Relaxed surfaces of Zr4Al3 (P6/mmm)

Miller indices refer to the conventional cell with roughly a = 5.4 Å, c = 5.4 Å. A slab's termination, or an adsorbate's site, needn't be the most stable one. Unless it was free, the lattice is the bulk crystal's, which may come from another functional.

A (11-23) slab (42 Al and 56 Zr atoms), relaxed in r2SCAN:
98
Lattice="10.8578 0 0 2.6779 16.9808 0 0 0 25.4977" pbc="T T F"
Zr 1.771 6.098 7.932
Al 11.631 16.061 7.858
Zr 8.544 14.565 7.952
Al 6.873 0.616 8.4
Zr 10.743 3.608 8.428
Al 4.743 4.982 8.359
Zr 9.488 6.177 8.438
Al 2.762 9.098 8.365
Zr 6.638 12.044 8.431
Al 11.538 13.478 8.409
Zr 5.405 14.64 8.421
Zr 7.312 3.552 8.667
Zr 3.249 11.994 8.669
Al 4.755 2.291 9.07
Al 11.525 10.782 9.081
Zr 1.834 0.883 9.253
Zr 8.604 9.376 9.3
Al 2.659 3.874 9.72
Al 11.455 8.162 9.731
Al 9.427 12.356 9.719
Al 7.356 16.644 9.708
Zr 9.506 1.186 9.784
Zr 6.835 6.662 9.773
Zr 5.377 9.674 9.775
Zr 2.758 15.187 9.787
Zr 3.299 6.822 10.121
Zr 10.015 15.283 10.197
Al 11.501 5.545 10.556
Al 7.385 14.013 10.552
Zr 8.76 4.226 10.85
Zr 4.666 12.701 10.851
Zr 5.421 4.348 11.241
Zr 2.684 10.013 11.249
Zr 6.763 1.522 11.263
Al 0.663 2.919 11.264
Al 9.454 7.188 11.272
Al 7.413 11.396 11.271
Zr 12.165 12.83 11.272
Al 5.362 15.676 11.264
Zr 3.353 1.611 11.651
Zr 10.115 10.107 11.661
Al 0.647 0.314 11.966
Al 7.398 8.792 11.97
Zr 4.642 7.464 12.281
Zr 11.432 15.97 12.301
Al 9.449 1.94 12.745
Zr 2.653 4.769 12.745
Al 7.401 6.18 12.749
Al 3.311 14.671 12.749
Zr 8.061 16.084 12.746
Zr 1.291 7.591 12.753
Al 5.353 10.42 12.752
Zr 9.419 13.257 12.752
Zr 10.16 4.897 13.216
Zr 6.048 13.371 13.196
Al 7.404 3.569 13.528
Al 3.297 12.047 13.532
Zr 4.686 2.254 13.836
Zr 11.449 10.75 13.847
Al 7.389 0.965 14.227
Zr 1.26 2.347 14.248
Al 5.348 5.173 14.225
Al 3.281 9.441 14.234
Zr 8.039 10.839 14.235
Al 12.117 13.666 14.234
Zr 5.314 16.511 14.225
Zr 9.381 8.012 14.257
Zr 6.041 8.134 14.648
Zr 12.814 16.64 14.647
Al 3.301 6.815 14.942
Al 10.095 15.329 14.946
Zr 7.465 14.058 15.301
Zr 11.503 5.538 15.377
Zr 9.425 2.686 15.723
Zr 7.967 5.699 15.725
Zr 5.295 11.174 15.714
Zr 3.864 14.154 15.711
Al 5.375 0.004 15.779
Al 3.346 4.198 15.766
Al 12.143 8.487 15.778
Al 10.124 12.697 15.79
Zr 6.198 2.985 16.197
Zr 2.11 11.477 16.245
Al 3.276 1.579 16.417
Al 10.047 10.069 16.428
Zr 0.695 0.366 16.829
Zr 7.489 8.809 16.831
Zr 8.164 0.316 17.067
Al 1.182 3.262 17.133
Zr 5.314 6.184 17.059
Al 10.058 7.378 17.139
Zr 4.059 8.752 17.07
Al 7.929 11.744 17.097
Zr 12.075 14.701 17.077
Al 5.942 15.863 17.089
Zr 8.936 14.776 17.545
Zr 2.173 6.262 17.565
Al 5.849 13.28 17.64

A (10-13) slab (42 Al and 56 Zr atoms), relaxed in r2SCAN:
98
Lattice="5.441 0 0 0 30.2595 0 0 0 26.7557" pbc="T T F"
Al 1.367 28.065 7.587
Al 4.074 28.065 7.587
Zr 0 0.402 7.907
Zr 0 3.85 8.232
Zr 2.721 15.345 8.16
Zr 2.721 18.698 8.266
Al 0 25.874 8.372
Zr 2.721 5.692 8.649
Zr 0 20.584 8.615
Zr 2.721 2.566 8.709
Al 2.721 10.917 8.658
Zr 0 17.447 8.833
Al 1.337 23.593 9.156
Al 4.104 23.593 9.156
Al 1.374 8.66 9.312
Al 4.067 8.66 9.312
Zr 2.721 26.167 9.355
Zr 0 11.221 9.603
Zr 2.721 29.794 9.637
Al 2.721 21.346 9.895
Al 0 6.386 9.963
Zr 0 14.62 9.976
Zr 0 28.362 10.248
Zr 0 1.489 10.327
Zr 2.721 13.178 10.481
Zr 2.721 16.482 10.505
Al 1.368 4.185 10.861
Al 4.073 4.185 10.861
Al 1.355 19.202 10.901
Al 4.086 19.202 10.901
Zr 0 21.866 11.199
Zr 2.721 6.838 11.291
Zr 0 25.337 11.33
Zr 2.721 10.274 11.572
Al 2.721 1.963 11.673
Al 0 17.039 11.849
Zr 2.721 23.852 11.849
Zr 2.721 27.286 11.889
Zr 0 8.78 12.034
Zr 0 12.153 12.17
Al 1.368 29.991 12.445
Al 4.073 29.991 12.445
Al 1.351 14.848 12.715
Al 4.09 14.848 12.715
Zr 0 2.444 12.98
Zr 0 5.816 13.108
Zr 2.721 17.562 13.111
Zr 2.721 20.939 13.069
Al 0 27.768 13.213
Al 2.721 12.659 13.543
Zr 2.721 4.352 13.648
Zr 0 22.866 13.645
Zr 0 19.488 13.686
Zr 2.721 7.724 13.775
Al 1.369 25.579 14.041
Al 4.072 25.579 14.041
Al 1.352 10.436 14.311
Al 4.089 10.436 14.311
Zr 2.721 28.275 14.586
Zr 2.721 1.388 14.722
Zr 0 13.142 14.867
Zr 0 16.576 14.907
Al 2.721 23.388 14.907
Al 0 8.205 15.082
Zr 0 30.154 15.184
Zr 2.721 15.09 15.426
Zr 0 3.33 15.464
Zr 2.721 18.561 15.557
Al 1.353 5.983 15.895
Al 4.088 5.983 15.895
Al 1.366 21.226 15.854
Al 4.075 21.226 15.854
Zr 0 23.945 16.25
Zr 0 27.25 16.275
Zr 2.721 8.679 16.428
Zr 2.721 12.066 16.507
Al 2.721 3.782 16.793
Zr 2.721 25.808 16.779
Al 0 19.082 16.861
Zr 0 10.634 17.119
Zr 2.721 29.206 17.153
Al 1.346 1.508 17.444
Al 4.095 1.508 17.444
Zr 0 14.261 17.401
Al 1.384 16.835 17.599
Al 4.057 16.835 17.599
Zr 2.721 22.98 17.923
Zr 0 7.602 18.047
Zr 0 4.476 18.107
Zr 2.721 19.843 18.141
Al 0 29.511 18.098
Al 2.721 14.554 18.384
Zr 2.721 6.318 18.524
Zr 0 21.73 18.49
Zr 0 25.083 18.595
Zr 2.721 9.766 18.849
Al 1.353 12.363 19.168
Al 4.088 12.363 19.168
